Relaxed surfaces of Mg26O25 (P4/mmm)

Miller indices refer to the conventional cell with roughly a = 3.0 Å, c = 54.9 Å. A slab's termination, or an adsorbate's site, needn't be the most stable one. Unless it was free, the lattice is the bulk crystal's, which may come from another functional.

A (113) slab (130 Mg and 125 O atoms), relaxed in r2SCAN with the first 98 atoms held:
255
Lattice="4.2062 0 0 2.1031 55.272 0 0 0 24.6963" pbc="T T F"
O 2.103 18.316 10.449
Mg 4.206 18.316 10.449
Mg 2.103 54.552 10.379
O 4.206 54.552 10.379
O 2.103 37.604 10.548
Mg 4.206 37.604 10.548
Mg 2.103 1.368 10.619
O 4.206 1.368 10.619
Mg 2.103 20.403 10.689
O 4.206 20.403 10.689
Mg 2.103 39.692 10.788
O 4.206 39.692 10.788
O 2.103 3.457 10.859
Mg 4.206 3.457 10.859
O 2.103 22.492 10.929
Mg 4.206 22.49 10.929
O 2.103 41.781 11.028
Mg 4.206 41.781 11.028
Mg 2.103 5.545 11.099
O 4.206 5.546 11.099
Mg 2.103 24.587 11.17
O 4.206 24.578 11.169
O 2.103 7.634 11.339
Mg 4.206 7.634 11.339
Mg 2.103 43.869 11.268
O 4.206 43.869 11.268
Mg 4.206 26.796 11.423
O 2.103 45.957 11.508
Mg 4.206 45.958 11.508
Mg 2.103 9.722 11.579
O 4.206 9.722 11.579
Mg 2.103 29.004 11.677
O 4.206 29.013 11.678
Mg 2.103 48.046 11.748
O 4.206 48.046 11.748
O 2.103 11.811 11.819
Mg 4.206 11.811 11.819
O 2.103 31.1 11.918
Mg 4.206 31.102 11.918
O 2.103 50.135 11.988
Mg 4.206 50.135 11.988
Mg 2.103 13.899 12.059
O 4.206 13.899 12.059
Mg 2.103 33.188 12.158
O 4.206 33.188 12.158
Mg 2.103 52.223 12.228
O 4.206 52.223 12.228
O 2.103 15.988 12.299
Mg 4.206 15.987 12.299
O 2.103 35.276 12.398
Mg 4.206 35.276 12.398
Mg 2.103 18.075 12.538
O 4.206 18.076 12.538
O 2.103 54.312 12.468
Mg 4.206 54.312 12.468
Mg 2.103 37.364 12.638
O 4.206 37.364 12.638
O 2.103 1.128 12.708
Mg 4.206 1.128 12.708
O 2.103 20.163 12.778
Mg 4.206 20.163 12.778
Mg 2.103 3.217 12.948
O 4.206 3.217 12.948
O 2.103 39.452 12.878
Mg 4.206 39.452 12.878
Mg 2.103 22.25 13.018
O 4.206 22.252 13.018
Mg 2.103 41.541 13.118
O 4.206 41.541 13.118
O 2.103 5.305 13.188
Mg 4.206 5.305 13.188
O 2.103 24.338 13.258
Mg 4.206 24.347 13.259
Mg 2.103 7.394 13.428
O 4.206 7.394 13.428
O 2.103 43.629 13.358
Mg 4.206 43.629 13.358
Mg 2.103 26.556 13.513
Mg 2.103 45.717 13.598
O 4.206 45.717 13.598
O 2.103 9.482 13.668
Mg 4.206 9.482 13.668
O 2.103 28.773 13.768
Mg 4.206 28.764 13.767
O 2.103 47.806 13.838
Mg 4.206 47.806 13.838
Mg 2.103 11.571 13.908
O 4.206 11.571 13.908
Mg 2.103 30.862 14.008
O 4.206 30.86 14.007
O 2.103 13.659 14.148
Mg 4.206 13.659 14.148
Mg 2.103 49.894 14.078
O 4.206 49.894 14.078
O 2.103 32.948 14.247
Mg 4.206 32.948 14.247
O 2.103 51.983 14.317
Mg 4.206 51.983 14.317
Mg 4.206 27.782 6.809
O 2.103 8.372 7.063
Mg 4.206 8.433 7.133
O 2.103 46.692 7.232
Mg 4.206 46.754 7.302
Mg 2.103 10.351 7.444
O 4.206 10.378 7.413
Mg 2.103 29.707 7.519
O 4.206 29.671 7.506
O 2.103 12.387 7.645
Mg 2.103 48.671 7.612
O 4.206 48.697 7.582
Mg 4.206 12.387 7.69
O 2.103 31.704 7.744
Mg 4.206 31.703 7.78
O 2.103 50.705 7.812
Mg 2.103 14.428 7.919
O 4.206 14.434 7.877
Mg 4.206 50.706 7.857
Mg 2.103 33.738 8.016
O 4.206 33.738 7.979
O 4.206 52.751 8.041
O 2.103 16.493 8.106
Mg 4.206 16.488 8.149
Mg 2.103 52.746 8.083
O 2.103 35.792 8.207
Mg 4.206 35.79 8.248
O 4.206 18.562 8.341
O 2.103 54.811 8.271
Mg 4.206 54.807 8.314
Mg 2.103 18.555 8.382
O 4.206 37.857 8.441
O 2.103 1.607 8.51
Mg 2.103 37.855 8.482
Mg 4.206 1.601 8.553
O 2.103 20.632 8.58
Mg 4.206 20.621 8.62
O 2.103 39.928 8.679
Mg 4.206 39.923 8.722
Mg 2.103 3.669 8.793
O 4.206 3.671 8.751
O 4.206 22.694 8.821
Mg 2.103 22.681 8.858
O 4.206 41.993 8.921
O 2.103 5.721 9.011
Mg 2.103 26.84 9.003
Mg 2.103 41.992 8.962
Mg 4.206 5.702 9.055
Mg 2.103 7.805 9.069
O 4.206 7.824 9.108
Mg 4.206 24.712 9.068
O 2.103 24.753 9.081
O 2.103 44.043 9.181
Mg 4.206 44.025 9.225
Mg 2.103 46.128 9.238
O 4.206 46.146 9.277
O 2.103 9.99 9.501
Mg 4.206 10.002 9.5
O 2.103 29.29 9.559
Mg 4.206 29.291 9.566
Mg 2.103 12.085 9.745
O 2.103 48.311 9.67
Mg 4.206 48.324 9.669
O 4.206 12.088 9.755
Mg 2.103 31.388 9.843
O 4.206 31.381 9.849
Mg 2.103 50.405 9.914
O 4.206 50.408 9.924
O 2.103 14.165 9.988
Mg 4.206 14.166 9.983
O 2.103 33.46 10.089
Mg 4.206 33.463 10.082
Mg 2.103 16.24 10.215
O 4.206 16.241 10.221
O 2.103 52.482 10.155
Mg 4.206 52.484 10.15
Mg 2.103 35.535 10.315
O 4.206 35.533 10.322
Mg 2.103 15.732 14.383
O 4.206 15.734 14.377
Mg 2.103 35.025 14.48
O 4.206 35.023 14.475
Mg 2.103 54.051 14.546
O 4.206 54.052 14.542
O 2.103 17.809 14.61
Mg 4.206 17.807 14.615
O 2.103 37.099 14.709
Mg 4.206 37.099 14.713
Mg 2.103 0.858 14.782
O 4.206 0.855 14.773
O 4.206 19.884 14.841
Mg 2.103 19.884 14.853
O 4.206 39.176 14.942
Mg 4.206 2.939 15.026
O 2.103 2.951 15.026
Mg 2.103 39.18 14.951
O 2.103 21.976 15.081
Mg 4.206 21.958 15.097
O 2.103 41.273 15.196
Mg 4.206 41.262 15.196
O 4.206 5.117 15.419
O 4.206 24.138 15.439
Mg 2.103 5.136 15.458
O 2.103 7.22 15.516
Mg 4.206 7.24 15.472
Mg 2.103 24.078 15.482
O 4.206 43.439 15.589
Mg 2.103 43.459 15.627
Mg 4.206 45.562 15.641
Mg 2.103 9.273 15.734
Mg 4.206 26.446 15.73
O 2.103 45.542 15.685
O 4.206 9.271 15.776
Mg 2.103 28.61 15.858
O 4.206 28.563 15.85
Mg 2.103 47.595 15.903
O 4.206 47.592 15.945
O 2.103 11.337 16.018
Mg 4.206 11.343 15.975
O 2.103 30.639 16.115
Mg 4.206 30.65 16.075
Mg 4.206 49.663 16.143
Mg 2.103 13.414 16.214
O 2.103 49.656 16.187
O 4.206 13.411 16.257
Mg 2.103 32.715 16.315
Mg 4.206 15.484 16.449
O 4.206 32.704 16.355
Mg 2.103 51.728 16.382
O 4.206 51.724 16.425
O 2.103 15.481 16.492
Mg 4.206 34.779 16.547
O 2.103 34.772 16.59
Mg 4.206 53.79 16.613
Mg 2.103 17.547 16.68
O 4.206 17.543 16.722
O 2.103 53.784 16.656
Mg 4.206 0.558 16.839
Mg 2.103 36.838 16.778
O 4.206 36.831 16.819
O 2.103 0.558 16.884
Mg 4.206 19.594 16.91
O 2.103 19.591 16.951
Mg 4.206 38.878 17.007
Mg 2.103 2.592 17.084
O 4.206 2.566 17.115
O 2.103 38.877 17.052
Mg 2.103 21.627 17.162
O 4.206 21.61 17.175
Mg 2.103 40.913 17.253
O 4.206 40.886 17.283
Mg 4.206 4.51 17.393
Mg 4.206 23.589 17.446
O 2.103 4.572 17.464
O 2.103 23.601 17.485
Mg 4.206 42.831 17.563
O 2.103 42.892 17.633
